Relaxed structures from a DFT study of the reaction C5H5* + H* → CpH (ligand's removal by adsorbed hydrogen; following CpH → C5H5* + H*) on bare Ir(111)

They can include metastable forms and reference structures, such as a clean host or a free molecule. Learned potentials proposed many of the starting structures, and made any amorphous part.

A slab (C5H6Ir64), relaxed in r2SCAN+rVV10 with the first 32 atoms held:
75
Lattice="10.8437 0 0 -5.4218 9.3909 0 0 0 22.5" pbc="T T F"
Ir 0 1.565 6
Ir 2.711 1.565 6
Ir 5.422 1.565 6
Ir 8.133 1.565 6
Ir -1.355 3.913 6
Ir 1.355 3.913 6
Ir 4.066 3.913 6
Ir 6.777 3.913 6
Ir -2.711 6.261 6
Ir 0 6.261 6
Ir 2.711 6.261 6
Ir 5.422 6.261 6
Ir -4.066 8.608 6
Ir -1.355 8.608 6
Ir 1.355 8.608 6
Ir 4.066 8.608 6
Ir 1.355 0.783 8.213
Ir 4.066 0.783 8.213
Ir 6.777 0.783 8.213
Ir 9.488 0.783 8.213
Ir 0 3.13 8.213
Ir 2.711 3.13 8.213
Ir 5.422 3.13 8.213
Ir 8.133 3.13 8.213
Ir -1.356 5.478 8.213
Ir 1.355 5.478 8.213
Ir 4.066 5.478 8.213
Ir 6.777 5.478 8.213
Ir -2.711 7.826 8.213
Ir 0 7.826 8.213
Ir 2.711 7.826 8.213
Ir 5.422 7.826 8.213
Ir 0.001 0.017 10.397
Ir 2.709 0.022 10.406
Ir 5.415 0.008 10.384
Ir 8.133 0.01 10.387
Ir -1.346 2.349 10.405
Ir 1.354 2.349 10.42
Ir 4.047 2.344 10.401
Ir 6.775 2.35 10.392
Ir -2.704 4.691 10.386
Ir 0.009 4.684 10.41
Ir 2.692 4.684 10.401
Ir 5.412 4.688 10.389
Ir -1.357 7.044 10.385
Ir 1.354 7.039 10.385
Ir 4.062 7.045 10.388
Ir -4.067 7.058 10.384
Ir 4.098 3.935 12.539
Ir -4.067 8.571 12.546
Ir -0.011 1.545 12.632
Ir 5.43 1.545 12.558
Ir 8.122 1.526 12.591
Ir 6.749 3.935 12.591
Ir -1.363 3.955 12.567
Ir -2.716 6.277 12.562
Ir -0.001 6.284 12.561
Ir 2.713 6.287 12.557
Ir 5.425 6.264 12.561
Ir -1.335 8.595 12.561
Ir 1.357 8.608 12.564
Ir 4.057 8.598 12.563
Ir 2.736 1.541 12.755
Ir 1.355 3.943 12.755
H 8.103 3.127 13.596
C 0.481 1.834 14.673
C 1.855 1.263 14.755
C 2.817 2.322 14.793
C 0.677 3.31 14.755
C 2.076 3.61 14.793
H 2.038 0.268 15.142
H -0.089 3.968 15.146
H 3.807 2.234 15.221
H 2.496 4.511 15.221
H -0.292 1.389 15.296

A slab (C5H6Ir64), relaxed in r2SCAN+rVV10 with the first 32 atoms held:
75
Lattice="10.8437 0 0 -5.4218 9.3909 0 0 0 22.5" pbc="T T F"
Ir 0 1.565 6
Ir 2.711 1.565 6
Ir 5.422 1.565 6
Ir 8.133 1.565 6
Ir -1.355 3.913 6
Ir 1.355 3.913 6
Ir 4.066 3.913 6
Ir 6.777 3.913 6
Ir -2.711 6.261 6
Ir 0 6.261 6
Ir 2.711 6.261 6
Ir 5.422 6.261 6
Ir -4.066 8.608 6
Ir -1.355 8.608 6
Ir 1.355 8.608 6
Ir 4.066 8.608 6
Ir 1.355 0.783 8.213
Ir 4.066 0.783 8.213
Ir 6.777 0.783 8.213
Ir 9.488 0.783 8.213
Ir 0 3.13 8.213
Ir 2.711 3.13 8.213
Ir 5.422 3.13 8.213
Ir 8.133 3.13 8.213
Ir -1.356 5.478 8.213
Ir 1.355 5.478 8.213
Ir 4.066 5.478 8.213
Ir 6.777 5.478 8.213
Ir -2.711 7.826 8.213
Ir 0 7.826 8.213
Ir 2.711 7.826 8.213
Ir 5.422 7.826 8.213
Ir -0.008 0.012 10.384
Ir 2.71 0.002 10.386
Ir 8.128 -0.001 10.393
Ir 6.779 2.349 10.385
Ir -1.354 2.362 10.398
Ir 1.354 2.371 10.408
Ir 4.058 2.353 10.383
Ir -2.699 4.695 10.395
Ir -0.002 4.698 10.42
Ir 2.689 4.697 10.404
Ir 5.417 4.697 10.386
Ir -4.059 7.039 10.383
Ir -1.339 7.035 10.408
Ir 1.341 7.033 10.407
Ir 4.05 7.04 10.39
Ir 0.003 9.383 10.385
Ir 0.003 1.526 12.545
Ir -2.744 6.282 12.545
Ir 2.732 1.552 12.561
Ir 5.422 1.569 12.563
Ir 8.119 1.573 12.562
Ir -1.384 3.893 12.63
Ir 4.089 3.9 12.558
Ir 6.762 3.908 12.561
Ir 2.751 6.247 12.558
Ir 5.441 6.254 12.561
Ir -4.067 8.604 12.56
Ir -1.359 8.63 12.562
Ir 1.327 8.649 12.586
Ir 4.102 8.625 12.592
Ir 1.375 3.886 12.758
Ir -0.024 6.278 12.757
H 2.748 7.873 13.583
C -0.901 4.155 14.671
C 0.482 3.602 14.752
C 1.427 4.676 14.8
C -0.727 5.632 14.756
C 0.665 5.952 14.802
H 0.677 2.611 15.143
H -1.507 6.28 15.134
H 2.416 4.601 15.232
H 1.067 6.857 15.237
H -1.669 3.697 15.292

A slab (C5H6Ir64), relaxed in r2SCAN+rVV10 with the first 32 atoms held:
75
Lattice="10.8437 0 0 -5.4218 9.3909 0 0 0 22.5" pbc="T T F"
Ir 0 1.565 6
Ir 2.711 1.565 6
Ir 5.422 1.565 6
Ir 8.133 1.565 6
Ir -1.355 3.913 6
Ir 1.355 3.913 6
Ir 4.066 3.913 6
Ir 6.777 3.913 6
Ir -2.711 6.261 6
Ir 0 6.261 6
Ir 2.711 6.261 6
Ir 5.422 6.261 6
Ir -4.066 8.608 6
Ir -1.355 8.608 6
Ir 1.355 8.608 6
Ir 4.066 8.608 6
Ir 1.355 0.783 8.213
Ir 4.066 0.783 8.213
Ir 6.777 0.783 8.213
Ir 9.488 0.783 8.213
Ir 0 3.13 8.213
Ir 2.711 3.13 8.213
Ir 5.422 3.13 8.213
Ir 8.133 3.13 8.213
Ir -1.356 5.478 8.213
Ir 1.355 5.478 8.213
Ir 4.066 5.478 8.213
Ir 6.777 5.478 8.213
Ir -2.711 7.826 8.213
Ir 0 7.826 8.213
Ir 2.711 7.826 8.213
Ir 5.422 7.826 8.213
Ir 0 0.003 10.385
Ir 2.707 0.027 10.419
Ir 5.414 0.003 10.383
Ir 6.766 2.349 10.387
Ir -1.351 2.352 10.383
Ir 1.364 2.356 10.411
Ir 4.05 2.358 10.407
Ir 0.02 4.684 10.417
Ir 2.71 4.686 10.412
Ir 5.404 4.696 10.399
Ir 8.13 4.697 10.38
Ir -1.359 7.043 10.384
Ir 1.355 7.038 10.382
Ir 4.06 7.038 10.392
Ir 6.773 7.046 10.382
Ir 2.708 9.387 10.385
Ir -0.046 1.543 12.543
Ir 5.455 1.544 12.551
Ir 8.126 1.564 12.56
Ir -1.383 3.917 12.556
Ir 4.084 3.906 12.614
Ir 6.786 3.913 12.558
Ir -2.713 6.254 12.563
Ir -0.016 6.272 12.562
Ir 2.683 6.289 12.577
Ir 5.455 6.25 12.593
Ir -4.062 8.588 12.553
Ir -1.349 8.585 12.562
Ir 1.338 8.614 12.561
Ir 4.062 8.634 12.599
Ir 2.714 1.517 12.754
Ir 1.316 3.927 12.757
H 4.08 7.065 13.598
C 3.586 3.632 14.663
C 2.007 1.847 14.792
C 3.401 2.158 14.754
C 1.256 3.131 14.792
C 2.209 4.194 14.754
H 4.176 1.504 15.134
H 2.019 5.186 15.144
H 1.595 0.945 15.226
H 0.268 3.213 15.226
H 4.365 4.086 15.271

A slab (C5H6Ir64), relaxed in r2SCAN+rVV10 with the first 32 atoms held:
75
Lattice="10.8437 0 0 -5.4218 9.3909 0 0 0 22.5" pbc="T T F"
Ir 0 1.565 6
Ir 2.711 1.565 6
Ir 5.422 1.565 6
Ir 8.133 1.565 6
Ir -1.356 3.913 6
Ir 1.356 3.913 6
Ir 4.066 3.913 6
Ir 6.777 3.913 6
Ir -2.711 6.261 6
Ir 0 6.261 6
Ir 2.711 6.261 6
Ir 5.422 6.261 6
Ir -4.066 8.608 6
Ir -1.356 8.608 6
Ir 1.356 8.608 6
Ir 4.066 8.608 6
Ir 1.356 0.783 8.214
Ir 4.066 0.783 8.214
Ir 6.777 0.783 8.214
Ir 9.488 0.783 8.214
Ir 0 3.13 8.214
Ir 2.711 3.13 8.214
Ir 5.422 3.13 8.214
Ir 8.133 3.13 8.214
Ir -1.356 5.478 8.214
Ir 1.356 5.478 8.214
Ir 4.066 5.478 8.214
Ir 6.777 5.478 8.214
Ir -2.711 7.826 8.214
Ir 0 7.826 8.214
Ir 2.711 7.826 8.214
Ir 5.422 7.826 8.214
Ir 0.013 0.009 10.408
Ir 2.696 0.01 10.411
Ir 5.41 0.013 10.386
Ir 8.135 0.007 10.383
Ir -1.337 2.336 10.418
Ir 1.355 2.337 10.415
Ir 4.039 2.345 10.437
Ir 6.768 2.352 10.386
Ir 0.007 4.689 10.389
Ir 2.714 4.684 10.398
Ir 5.415 4.694 10.391
Ir 8.124 4.695 10.385
Ir 1.357 7.042 10.387
Ir 4.066 7.048 10.388
Ir -1.36 7.053 10.387
Ir 6.77 7.053 10.398
Ir 1.346 3.963 12.548
Ir 5.448 1.561 12.566
Ir 8.112 1.571 12.561
Ir -1.371 3.937 12.557
Ir 4.093 3.945 12.635
Ir 6.793 3.919 12.562
Ir -2.704 6.256 12.558
Ir -0.003 6.268 12.563
Ir 2.706 6.276 12.561
Ir 5.425 6.271 12.556
Ir -4.065 8.585 12.617
Ir -1.321 8.589 12.554
Ir 1.354 8.612 12.564
Ir 4.028 8.592 12.55
Ir -0.04 1.585 12.752
Ir 2.74 1.582 12.762
H 4.199 4.026 14.216
C 0.156 0.647 14.748
C -4.082 9.139 14.664
C 2.515 0.656 14.759
C 0.586 2.007 14.797
C 2.072 2.012 14.802
H 3.47 0.321 15.142
H 10.043 0.302 15.121
H 0.011 2.814 15.232
H 2.639 2.826 15.231
H -4.082 8.236 15.27
